Relaxed surfaces of FeSeO3F (P21/c)

Miller indices refer to the conventional cell with roughly a = 5.0 Å, b = 5.2 Å, c = 12.4 Å, beta = 105.5°. A slab's termination, or an adsorbate's site, needn't be the most stable one. Unless it was free, the lattice is the bulk crystal's, which may come from another functional.

A (001) slab (16 F, 16 Fe, 48 O and 16 Se atoms), relaxed in r2SCAN+U:
96
Lattice="-10.3822 0 0 -5.1911 -10.0178 0 0 0 27.0292" pbc="T T F"
O -9.073 -5.824 6.824
O -3.879 -5.824 6.823
O -9.076 -0.819 6.827
O -3.885 -0.819 6.826
Se -12.84 -6.74 6.962
Se -7.651 -6.74 6.961
Se -7.652 -1.731 6.961
Se -2.46 -1.73 6.961
O -13.37 -8.261 7.402
O -8.179 -8.262 7.4
O -8.173 -3.253 7.406
O -2.981 -3.253 7.406
Fe -14.073 -9.698 8.468
Fe -8.883 -9.699 8.467
O -12.435 -5.94 8.463
O -7.245 -5.94 8.462
Fe -8.882 -4.691 8.469
Fe -3.691 -4.69 8.468
O -7.241 -0.926 8.458
O -2.05 -0.925 8.457
F -10.548 -8.939 9.022
F -5.357 -8.939 9.023
F -10.548 -3.931 9.024
F -5.357 -3.932 9.022
F -9.783 -6.196 9.486
F -4.592 -6.196 9.486
F -9.782 -1.187 9.488
F -4.59 -1.186 9.488
Fe -11.435 -5.418 10.148
Fe -6.244 -5.419 10.147
Fe -6.244 -0.41 10.146
Fe -1.053 -0.41 10.146
O -13.062 -9.217 10.19
O -7.872 -9.217 10.19
O -7.871 -4.209 10.191
O -2.68 -4.208 10.19
O -12.089 -6.944 11.163
O -6.898 -6.944 11.162
O -6.898 -1.935 11.161
O -1.708 -1.935 11.161
Se -13.491 -7.9 11.274
Se -8.3 -7.9 11.273
Se -8.3 -2.891 11.273
Se -3.11 -2.891 11.274
O -10.586 -9.735 11.763
O -5.395 -9.735 11.763
O -10.586 -4.725 11.764
O -5.395 -4.725 11.764
O -13.182 -8.647 12.766
O -7.991 -8.647 12.766
O -7.99 -3.637 12.766
O -2.799 -3.637 12.766
Se -10.897 -5.472 13.256
Se -5.705 -5.471 13.256
Se -5.705 -0.463 13.256
Se -0.514 -0.463 13.256
O -9.495 -6.429 13.368
O -4.303 -6.429 13.367
O -9.494 -1.42 13.367
O -4.304 -1.42 13.368
O -10.467 -9.164 14.339
O -5.276 -9.164 14.339
O -10.467 -4.155 14.339
O -5.275 -4.155 14.339
Fe -14.03 -7.952 14.383
Fe -8.839 -7.954 14.382
Fe -8.84 -2.943 14.383
Fe -3.647 -2.943 14.383
F -12.377 -7.176 15.043
F -7.187 -7.176 15.042
F -7.186 -2.167 15.042
F -1.994 -2.167 15.043
F -13.144 -9.441 15.508
F -7.952 -9.441 15.507
F -7.952 -4.432 15.507
F -2.762 -4.432 15.508
Fe -11.478 -8.682 16.062
Fe -6.287 -8.681 16.061
O -9.838 -7.435 16.07
O -4.647 -7.434 16.068
Fe -11.477 -3.674 16.063
Fe -6.287 -3.673 16.062
O -9.836 -2.429 16.071
O -4.646 -2.426 16.07
O -10.773 -5.112 17.126
O -5.582 -5.111 17.126
O -5.58 -0.102 17.126
O -0.388 -0.102 17.123
Se -10.245 -6.633 17.568
Se -5.055 -6.632 17.568
Se -10.246 -1.624 17.568
Se -5.055 -1.624 17.568
O -11.667 -7.547 17.706
O -6.477 -7.547 17.705
O -11.669 -2.536 17.705
O -6.478 -2.537 17.705

A (001) slab with NH3 added as an adsorbate (16 F, 16 Fe, 3 H, 1 N, 48 O and 16 Se atoms), relaxed in r2SCAN+U with the first 28 atoms held:
100
Lattice="-10.3822 0 0 -5.1911 -10.0178 0 0 0 27.0292" pbc="T T F"
O -9.073 -5.824 6.824
O -3.879 -5.824 6.823
O -9.076 -0.819 6.827
O -3.885 -0.819 6.826
Se -12.84 -6.74 6.962
Se -7.651 -6.74 6.961
Se -7.652 -1.731 6.961
Se -2.46 -1.73 6.961
O -13.37 -8.261 7.402
O -8.179 -8.262 7.4
O -8.173 -3.253 7.406
O -2.981 -3.253 7.406
Fe -14.073 -9.698 8.468
Fe -8.883 -9.699 8.467
O -12.435 -5.94 8.463
O -7.245 -5.94 8.462
Fe -8.882 -4.691 8.469
Fe -3.691 -4.69 8.468
O -7.241 -0.926 8.458
O -2.05 -0.925 8.457
F -10.548 -8.939 9.022
F -5.357 -8.939 9.023
F -10.548 -3.931 9.024
F -5.357 -3.932 9.022
F -9.783 -6.196 9.486
F -4.592 -6.196 9.486
F -9.782 -1.187 9.488
F -4.59 -1.186 9.488
Fe -11.437 -5.421 10.146
Fe -6.242 -5.42 10.147
Fe -6.243 -0.408 10.147
Fe -1.052 -0.409 10.146
O -13.064 -9.218 10.198
O -7.87 -9.215 10.184
O -7.869 -4.209 10.187
O -2.682 -4.208 10.193
O -12.09 -6.945 11.165
O -6.897 -6.944 11.162
O -6.894 -1.936 11.158
O -1.708 -1.933 11.161
Se -13.492 -7.902 11.285
Se -8.3 -7.899 11.267
Se -8.298 -2.89 11.267
Se -3.11 -2.89 11.276
O -10.588 -9.734 11.767
O -5.397 -9.729 11.763
O -10.589 -4.727 11.762
O -5.39 -4.731 11.764
O -7.992 -8.654 12.756
O -13.179 -8.64 12.781
O -7.99 -3.64 12.757
O -2.799 -3.632 12.77
Se -10.898 -5.479 13.251
Se -5.703 -5.472 13.259
Se -5.712 -0.461 13.26
Se -0.511 -0.462 13.255
O -9.495 -6.432 13.361
O -4.3 -6.427 13.381
O -9.491 -1.421 13.354
O -4.31 -1.419 13.376
O -10.473 -9.161 14.343
O -5.267 -9.172 14.345
O -10.471 -4.156 14.331
O -5.279 -4.149 14.336
Fe -8.835 -7.962 14.37
Fe -14.031 -7.948 14.404
Fe -8.84 -2.945 14.369
Fe -3.653 -2.943 14.388
F -7.184 -7.184 15.028
F -7.191 -2.163 15.034
F -12.377 -7.173 15.073
F -2.001 -2.166 15.057
F -13.137 -9.435 15.536
F -7.953 -9.45 15.493
F -7.969 -4.426 15.489
F -2.756 -4.437 15.503
Fe -11.473 -3.678 16.049
Fe -11.466 -8.679 16.078
Fe -6.291 -8.687 16.064
O -9.825 -7.436 16.057
O -4.658 -7.443 16.085
Fe -6.3 -3.669 16.056
O -9.845 -2.416 16.051
O -4.65 -2.437 16.08
O -10.733 -5.105 17.115
O -5.669 -5.138 17.092
O -5.567 -0.103 17.131
O -0.407 -0.116 17.136
Se -10.186 -6.621 17.554
Se -5.098 -6.626 17.578
Se -10.228 -1.627 17.558
Se -5.064 -1.635 17.577
O -6.512 -7.567 17.699
O -11.61 -7.529 17.74
O -11.642 -2.562 17.719
O -6.499 -2.529 17.698
H -12.767 -5.762 19.05
H -2.223 -4.145 19.001
N -2.859 -4.89 19.264
H -2.959 -4.851 20.271

A (001) slab (8 F, 8 Fe, 24 O and 8 Se atoms), relaxed in r2SCAN+U:
48
Lattice="5.1911 0 0 0 10.0178 0 0 0 27.0292" pbc="T T F"
O 1.309 4.194 8.074
O 1.309 9.201 8.075
Se 2.733 3.281 8.209
Se 2.733 8.29 8.209
O 2.208 1.758 8.651
O 2.209 6.768 8.654
Fe 1.503 0.321 9.716
O 3.142 4.083 9.707
Fe 1.502 5.329 9.717
O 3.143 9.094 9.706
F 5.029 1.079 10.274
F 5.027 6.088 10.272
F 0.601 3.823 10.733
F 0.603 8.832 10.734
O 2.514 0.802 11.439
Fe 4.142 4.6 11.397
O 2.513 5.81 11.44
Fe 4.143 9.608 11.397
O 3.485 3.075 12.408
O 3.487 8.084 12.409
Se 2.083 2.118 12.522
Se 2.084 7.127 12.522
O 4.991 0.281 13.014
O 4.992 5.29 13.014
O 2.396 1.374 14.015
O 2.396 6.383 14.015
Se 4.68 4.545 14.507
Se 4.679 9.554 14.507
O 0.891 3.589 14.621
O 0.89 8.597 14.621
O 5.11 0.853 15.59
Fe 1.547 2.064 15.633
O 5.109 5.863 15.589
Fe 1.546 7.073 15.633
F 3.198 2.841 16.295
F 3.196 7.85 16.296
F 2.433 0.576 16.755
F 2.432 5.585 16.757
Fe 4.098 1.334 17.313
O 0.548 2.579 17.323
Fe 4.098 6.343 17.313
O 0.546 7.589 17.322
O 4.804 4.905 18.375
O 4.803 9.914 18.378
Se 0.137 3.383 18.82
Se 0.138 8.392 18.82
O 3.904 2.471 18.955
O 3.905 7.479 18.956

A (110) slab (24 F, 24 Fe, 72 O and 24 Se atoms), relaxed in r2SCAN+U:
144
Lattice="12.3857 0 0 -2.6768 14.1768 0 0 0 25.7568" pbc="T T F"
O 9.828 6.9 6.901
O 8.489 13.989 6.901
F 0.208 3.159 7.959
F -1.131 10.248 7.959
O 9.839 3.845 8.142
O 8.501 10.934 8.142
O 7.174 3.7 8.211
O 5.836 10.789 8.211
F 5.949 6.226 8.284
F 4.61 13.315 8.284
Se 11.282 0.253 8.429
Se 9.943 7.342 8.429
O 8.663 1.672 8.888
Fe 11.55 4.318 8.869
O 7.324 8.761 8.888
Fe 10.211 11.406 8.869
Fe 5.605 4.43 9.01
O -0.909 6.291 8.971
Fe 4.266 11.519 9.01
O -2.247 13.379 8.971
Se 8.569 3.363 9.158
O 3.72 5.017 9.194
Se 7.231 10.452 9.158
O 2.382 12.105 9.194
Se 5.128 1.044 9.337
O 8.748 6.381 9.279
Se 3.79 8.132 9.337
O 7.409 13.469 9.279
O 4.932 2.702 9.634
O 1.121 5.048 9.601
O 3.594 9.791 9.635
O -0.217 12.137 9.601
Fe 7.046 7.079 9.707
Fe 5.708 14.167 9.707
Se 2.507 4.047 9.888
Se 1.168 11.135 9.888
Fe 0.611 6.896 10.001
Fe -0.728 13.984 10.001
O 3.707 0.526 10.119
O 2.368 7.615 10.119
O 6.365 0.623 10.464
F 1.081 1.472 10.526
F 6.439 5.24 10.503
O 5.026 7.711 10.464
F -0.257 8.56 10.526
F 5.101 12.328 10.503
O 11.098 3.648 10.638
O 9.76 10.736 10.638
O 2.727 4.393 11.55
O 1.389 11.482 11.55
O 8.617 0.423 11.672
O 11.232 0.509 11.732
O 7.279 7.512 11.672
O 9.894 7.597 11.732
F 7.303 2.961 11.826
F 0.175 6.544 11.839
F 5.964 10.049 11.826
F -1.164 13.633 11.839
Se 11.236 4.027 12.276
Se 9.898 11.115 12.276
Fe 6.797 1.092 12.382
Fe 5.459 8.181 12.382
Fe 0.523 1.098 12.469
O 8.724 5.427 12.507
Fe -0.815 8.186 12.469
O 7.385 12.516 12.507
Se 9.954 0.022 12.736
O 0.268 3.058 12.69
Se 8.615 7.111 12.736
O -1.07 10.146 12.69
O 5.027 1.808 12.838
O 3.689 8.897 12.838
O 10.035 3.023 12.919
O 8.697 10.111 12.919
Se 5.109 4.809 13.021
Se 3.77 11.897 13.021
O 2.409 1.773 13.067
O 1.07 8.862 13.067
O 5 6.492 13.25
O 3.662 13.581 13.25
Fe 2.153 3.734 13.287
Fe 0.815 10.822 13.287
Fe 8.265 3.739 13.375
Fe 6.927 10.827 13.375
Se 3.826 0.804 13.481
Se 2.488 7.893 13.481
F 7.76 1.87 13.931
F 1.164 5.376 13.918
F 6.421 8.959 13.931
F -0.175 12.464 13.917
O 3.83 4.322 14.025
O 2.492 11.411 14.025
O 6.445 4.408 14.085
O 5.107 11.496 14.085
O -0.05 0.438 14.207
O -1.389 7.527 14.207
O 3.964 1.183 15.119
O 2.626 8.272 15.119
F 1.595 3.36 15.231
F 0.257 10.448 15.231
O 8.698 4.209 15.293
F 7.285 6.68 15.254
O 7.359 11.297 15.293
F 5.946 13.768 15.254
O 11.356 4.305 15.638
O 10.018 11.393 15.638
Fe 0.727 5.024 15.756
Fe -0.611 12.113 15.756
Se 0.17 0.784 15.869
Se -1.169 7.873 15.869
Fe 6.678 4.841 16.05
Fe 5.339 11.929 16.05
O 10.13 2.129 16.122
O 8.792 9.217 16.122
O 0.218 6.872 16.156
O -1.121 13.96 16.156
Se 9.934 3.788 16.42
Se 8.596 10.876 16.42
O 4.976 5.539 16.478
O 3.638 12.627 16.478
Se 6.493 1.468 16.598
O 10.004 6.903 16.563
Se 5.155 8.557 16.598
O 8.665 13.991 16.563
Fe 9.458 0.401 16.746
Fe 8.119 7.49 16.746
O 2.247 5.629 16.786
O 0.909 12.717 16.786
Fe 3.513 0.514 16.888
O 6.4 3.159 16.869
Fe 2.174 7.602 16.888
O 5.061 10.248 16.869
Se 3.781 4.578 17.328
Se 2.443 11.666 17.328
O 7.888 1.131 17.546
F 7.775 5.693 17.473
O 6.55 8.219 17.545
F 6.437 12.782 17.473
O 5.223 0.986 17.615
O 3.885 8.074 17.614
F 2.469 1.672 17.798
F 1.131 8.76 17.798
O 3.896 5.019 18.856
O 2.558 12.108 18.855

A (11-2) slab (32 F, 32 Fe, 96 O and 32 Se atoms), relaxed in r2SCAN+U:
192
Lattice="13.6914 0 0 4.9084 13.5666 0 0 0 29.4918" pbc="T T F"
F 6.635 9.026 5.961
O 5.253 6.559 7.023
Fe 5.812 8.309 7.362
F 4.397 9.489 7.878
Se 5.389 5.237 8.111
O 9.875 12.128 8.135
Se 8.542 13.135 8.197
O 7.08 5.216 8.327
O 4.547 1.143 8.597
Se 6.34 1.067 8.757
F 9.715 5.063 8.75
Se 8.705 8.085 8.756
O 7.009 8.327 8.804
O 6.549 2.714 8.933
F 12.382 11.892 8.894
O 4.964 12.407 8.96
Fe 8.238 3.83 9.1
O 9.176 9.681 9.052
Fe 10.846 10.65 9.115
O 9.333 2.283 9.249
O 11.982 9.146 9.192
Fe 4.067 10.897 9.181
O 4.886 6.008 9.541
O 7.805 12.864 9.654
O 13.683 3.846 9.901
O 16.06 10.777 9.953
O 11.778 6.762 10.195
O 6.447 0.454 10.34
O 3.068 3.953 10.339
O 8.917 7.314 10.271
O 11.542 1.304 10.481
O 14.018 8.03 10.504
O 5.387 10.47 10.519
Fe 5.883 12.692 10.532
O 14.255 13.555 10.451
Fe 10.267 5.649 10.598
Se 9.901 1.596 10.743
Se 12.351 8.301 10.661
F 0.693 1.002 10.83
F 8.506 4.511 10.834
Fe 3.437 5.737 10.833
F 3.045 7.653 10.751
Fe 12.74 12.471 10.776
F 11.039 11.29 10.875
O 11.294 4.165 11.054
O 13.811 10.939 11.221
Se 3.12 2.547 11.307
Se 13.036 4.39 11.263
Se 15.463 11.215 11.495
Se 5.598 9.113 11.573
O 4.795 2.587 11.698
F 17.952 12.743 11.736
O 7.265 9.324 11.788
F 15.481 5.934 11.887
Fe 12.731 1.118 12.024
F 7.464 2.339 12.115
Se 6.199 5.206 12.143
Fe 15.168 7.873 12.057
F 9.952 9.17 12.105
Se 8.592 11.991 12.111
Fe 5.87 1.085 12.248
Fe 8.437 7.845 12.19
O 6.949 12.343 12.173
O 13.239 2.96 12.417
O 4.554 5.612 12.356
O 9.755 6.314 12.434
O 6.863 6.731 12.445
O 15.819 9.743 12.368
O 9.23 13.54 12.447
O 12.165 13.112 12.571
O 2.488 3.073 12.799
O 5.018 9.761 13.024
O 11.193 0.898 13.231
O 13.656 7.78 13.257
O 0.375 0.99 13.726
O 9.385 3.991 13.662
O 6.474 4.442 13.67
O 2.85 7.765 13.732
O 8.838 11.231 13.675
O 11.65 5.231 13.849
O 11.803 10.806 13.782
Fe 14.57 2.928 13.912
Fe 7.831 2.873 13.99
Se 9.997 5.539 13.999
F 8.705 8.375 14.049
Fe 10.238 9.693 13.984
O 14.089 11.986 13.987
F 6.204 1.64 14.082
Fe 17.054 9.675 14.075
Se 12.448 12.342 14.133
F 14.351 4.875 14.197
F 16.774 11.606 14.21
O 8.952 1.373 14.435
O 11.382 8.17 14.408
Se 10.632 1.531 14.705
Se 13.041 8.36 14.731
Se 3.105 6.368 14.761
Se 5.514 13.197 14.787
O 4.764 6.558 15.084
O 7.194 13.356 15.056
F 13.063 3.122 15.282
F 15.486 9.853 15.295
Se 3.698 2.387 15.359
Fe 12.783 5.054 15.417
F 7.441 6.353 15.442
F 9.941 13.088 15.41
O 2.057 2.742 15.504
Fe 5.907 5.035 15.508
Se 6.149 9.19 15.493
Fe 8.315 11.856 15.501
O 4.495 9.498 15.643
Fe 15.267 11.801 15.579
O 4.343 3.922 15.71
O 10.862 0.172 15.766
O 7.307 3.497 15.817
O 13.296 6.963 15.76
O 9.671 10.287 15.822
O 6.761 10.738 15.829
O 16.181 6.948 16.235
O 13.736 0.264 16.261
O 11.128 4.968 16.468
O 13.658 11.655 16.693
O 3.981 1.616 16.921
O 6.916 1.188 17.045
O 9.282 7.998 17.047
O 14.018 4.985 17.124
O 6.391 8.414 17.058
O 11.591 9.117 17.136
O 16.598 11.769 17.075
Fe 5.368 0.077 17.244
O 9.197 2.385 17.319
Fe 7.708 6.883 17.302
Se 9.946 9.522 17.349
Se 7.553 2.737 17.381
F 6.194 5.558 17.387
Fe 14.669 6.855 17.435
F 8.682 12.389 17.376
Fe 12.198 0.044 17.468
F 14.356 8.795 17.604
O 8.881 5.404 17.704
F 11.885 1.986 17.756
O 11.351 12.142 17.794
Se 10.548 5.616 17.919
Se 14.374 3.513 17.996
Se 16.801 10.338 18.229
Se 13.026 12.181 18.185
O 2.334 3.789 18.271
O 4.852 10.564 18.437
F 5.107 3.438 18.617
F 10.544 0.159 18.662
Fe 3.406 2.258 18.716
F 13.101 7.075 18.741
Fe 12.709 8.991 18.659
F 7.639 10.217 18.658
Se 6.245 13.132 18.749
Se 3.795 6.428 18.831
Fe 5.878 9.079 18.893
O 1.891 1.174 19.041
Fe 10.262 2.037 18.96
O 10.758 4.258 18.973
O 15.819 6.699 18.987
O 18.295 13.424 19.011
O 4.79 0.708 19.151
O 7.229 7.415 19.221
O 13.078 10.775 19.153
O 4.367 7.966 19.297
O 13.777 3.951 19.538
O 16.154 10.882 19.591
O 8.34 1.865 19.838
O 11.259 8.721 19.951
O 6.812 12.446 20.243
Fe 12.079 3.831 20.311
O 4.164 5.583 20.3
Fe 5.3 4.079 20.377
O 6.969 5.048 20.44
Fe 7.907 10.899 20.392
O 11.181 2.322 20.532
F 3.763 2.836 20.598
O 9.597 12.014 20.559
Se 4.898 0.094 20.735
O 9.136 6.401 20.688
Se 7.44 6.643 20.735
F 6.431 9.666 20.742
O 6.691 0.019 20.895
O 9.066 9.513 21.165
Se 7.604 1.593 21.294
O 6.27 2.6 21.357
Se 10.757 9.492 21.381
F 11.749 5.239 21.614
Fe 10.334 6.419 22.13
O 10.893 8.169 22.469
F 9.51 5.702 23.531

A (012) slab (24 F, 24 Fe, 72 O and 24 Se atoms), relaxed in r2SCAN+U:
144
Lattice="10.0178 0 0 3.3095 15.819 0 0 0 27.1222" pbc="T T F"
O 5.427 5.526 7.084
O 10.437 5.526 7.084
F 6.252 9.675 7.417
F 11.261 9.674 7.417
Se 4.626 6.784 7.707
Se 9.635 6.783 7.707
O 0.854 2.466 8.056
O 5.863 2.466 8.056
Se 2.147 3.539 8.357
Se 7.156 3.539 8.357
O 3.563 6.042 8.863
O 8.572 6.042 8.863
O 5.824 7.442 8.899
O 10.833 7.442 8.899
O 3.192 2.487 9.25
O 8.201 2.487 9.25
Fe 6.274 9.428 9.183
Fe 11.283 9.428 9.182
Fe 4.823 1.521 9.303
Fe 9.832 1.521 9.303
F 7.379 15.495 9.386
F 12.388 15.495 9.386
F 1.359 0.172 9.553
F 6.368 0.172 9.553
O 6.933 11.297 9.594
O 11.942 11.297 9.594
O 1.519 4.442 9.662
O 6.527 4.442 9.662
O 5.169 13.185 9.862
O 10.178 13.185 9.862
Fe 2.035 6.311 9.953
Fe 7.044 6.311 9.953
Fe 3.795 14.404 10.199
Fe 8.804 14.404 10.199
O 4.73 9.838 10.27
O 9.74 9.838 10.27
O 2.537 8.422 10.352
O 7.546 8.422 10.352
Se 6.187 12.164 10.806
Se 11.196 12.164 10.806
O 5.236 2.072 11.094
O 10.245 2.072 11.094
O 7.461 13.337 11.218
O 12.47 13.337 11.218
F 5.51 6.422 11.363
F 10.519 6.422 11.363
Se 3.816 8.946 11.393
Se 8.825 8.946 11.393
Se 4.502 3.467 11.748
Se 9.511 3.467 11.748
F 2.833 5.92 11.745
F 7.842 5.92 11.744
O 4.115 15.038 12.036
O 9.124 15.038 12.035
O 3.062 10.261 12.184
O 8.071 10.261 12.184
Se 2.165 0.302 12.429
Se 7.174 0.302 12.429
O 5.824 4.007 12.761
O 10.833 4.007 12.761
O 3.533 2.694 12.905
O 8.542 2.695 12.905
Fe 1.325 5.996 13.044
Fe 6.333 5.996 13.044
F 4.466 12.579 13.239
F 9.475 12.579 13.239
Fe 2.941 13.905 13.227
Fe 7.95 13.905 13.227
O 6.391 15.053 13.368
O 11.4 15.053 13.368
O 1.895 7.829 13.471
O 6.904 7.829 13.471
O 1.414 1.176 13.651
O 6.423 1.176 13.651
O 5.237 9.771 13.754
O 10.246 9.771 13.754
Fe 3.678 10.919 13.895
Fe 8.687 10.919 13.895
F 7.162 12.245 13.883
F 12.17 12.245 13.883
Fe 1.985 3.009 14.078
Fe 6.994 3.009 14.078
O 4.785 6.311 14.217
O 9.794 6.311 14.217
O 2.495 4.998 14.362
O 7.504 4.998 14.361
Se 6.154 8.703 14.693
Se 11.163 8.703 14.693
O 3.557 14.563 14.938
O 8.566 14.563 14.938
O 2.504 9.786 15.087
O 7.513 9.786 15.087
F 5.486 3.085 15.378
F 10.495 3.085 15.378
Se 3.817 5.538 15.374
Se 8.826 5.538 15.374
Se 4.502 0.059 15.729
Se 9.511 0.059 15.729
F 2.808 2.583 15.759
F 7.817 2.583 15.759
O 4.167 11.487 15.904
O 9.176 11.487 15.904
O 3.083 6.933 16.028
O 8.092 6.933 16.028
Se 5.441 12.66 16.316
Se 10.45 12.66 16.316
O 0.772 0.583 16.77
O 5.781 0.583 16.77
Fe 2.824 10.42 16.923
Fe 7.833 10.42 16.923
O 6.897 14.986 16.853
O 11.906 14.987 16.852
Fe 1.275 2.694 17.169
Fe 6.283 2.694 17.169
O 6.459 11.639 17.261
O 11.468 11.639 17.261
O 1.791 4.564 17.46
O 6.8 4.564 17.46
O 4.695 13.527 17.529
O 9.704 13.527 17.529
F 1.951 8.833 17.569
F 6.959 8.833 17.569
F 4.249 9.33 17.736
F 9.258 9.33 17.736
Fe 3.495 7.485 17.82
Fe 8.504 7.485 17.819
O 5.126 6.518 17.873
O 10.135 6.518 17.872
Fe 5.354 15.396 17.94
Fe 10.362 15.396 17.94
O 2.495 1.563 18.223
O 7.503 1.563 18.223
O 4.756 2.963 18.259
O 9.765 2.963 18.259
Se 1.162 5.466 18.765
Se 6.171 5.466 18.765
O 2.456 6.539 19.066
O 7.465 6.539 19.066
Se 3.692 2.222 19.416
Se 8.701 2.222 19.415
F 5.376 15.149 19.705
F 10.385 15.15 19.705
O 2.891 3.479 20.038
O 7.9 3.479 20.038

A (100) slab (16 F, 16 Fe, 48 O and 16 Se atoms), relaxed in r2SCAN+U:
96
Lattice="5.1911 0 0 0 12.3857 0 0 0 33.6183" pbc="T T F"
O 0.463 5.969 6.843
O 2.135 12.162 6.844
Se 4.332 5.931 7.745
Se 3.457 12.124 7.745
F 2.186 3.731 8.431
F 0.412 9.924 8.43
O 3.245 1.097 8.834
O 4.544 7.289 8.833
O 4.732 4.54 8.947
O 3.057 10.733 8.947
Fe 3.721 2.844 9.214
Fe 4.069 9.036 9.213
Fe 1.151 4.339 10.046
O 2.089 6.038 9.975
Fe 1.447 10.532 10.045
O 0.509 12.231 9.975
O 0.246 2.453 10.15
O 2.352 8.646 10.149
F 2.758 3.322 10.795
F 5.031 9.515 10.795
Se 0.741 1.074 11.115
Se 1.856 7.267 11.114
O 0.538 4.811 11.847
O 2.059 11.003 11.847
O 4.524 0.891 12.056
O 3.264 7.085 12.057
Se 4.391 4.649 12.875
Se 3.397 10.842 12.875
F 2.268 2.389 13.262
F 0.328 8.582 13.262
Fe 3.876 1.425 13.833
O 4.885 3.25 13.824
Fe 3.912 7.618 13.833
O 2.903 9.443 13.824
O 4.767 5.876 13.988
O 3.02 12.069 13.988
O 2.188 4.656 14.831
O 0.409 10.849 14.831
O 0.325 1.085 14.941
O 2.271 7.278 14.94
Fe 1.318 2.917 14.963
Fe 1.279 9.11 14.963
F 2.934 1.957 15.546
F 4.853 8.15 15.546
Se 1.838 5.897 15.934
Se 0.758 12.09 15.934
O 0.634 3.42 16.715
O 1.961 9.613 16.715
O 3.23 5.79 16.903
O 4.557 11.983 16.903
Se 4.433 3.313 17.684
Se 3.353 9.505 17.684
F 2.257 1.06 18.072
F 0.338 7.253 18.073
Fe 3.873 0.1 18.655
O 4.866 1.932 18.678
Fe 3.912 6.292 18.656
O 2.92 8.125 18.678
O 4.782 4.554 18.787
O 3.003 10.747 18.787
O 2.171 3.334 19.63
O 0.424 9.527 19.63
Fe 1.315 1.592 19.786
O 2.288 5.959 19.794
Fe 1.279 7.785 19.785
O 0.306 12.152 19.795
F 2.923 0.628 20.356
F 4.863 6.821 20.356
Se 1.794 4.561 20.743
Se 0.8 10.753 20.744
O 0.667 2.126 21.562
O 1.927 8.318 21.562
O 3.132 4.4 21.771
O 4.653 10.592 21.771
Se 4.45 1.943 22.504
Se 3.335 8.135 22.504
F 0.16 5.888 22.823
F 2.433 12.081 22.823
O 4.945 0.564 23.468
O 2.839 6.757 23.469
O 4.682 3.171 23.644
Fe 3.744 4.871 23.573
O 3.102 9.364 23.643
Fe 4.04 11.063 23.572
Fe 1.47 0.173 24.405
Fe 1.123 6.366 24.405
O 2.134 4.67 24.671
O 0.459 10.862 24.671
O 1.946 1.92 24.785
O 0.647 8.113 24.785
F 4.779 5.479 25.188
F 3.005 11.671 25.188
Se 1.734 3.279 25.873
Se 0.859 9.472 25.873
O 3.056 3.24 26.774
O 4.728 9.434 26.775
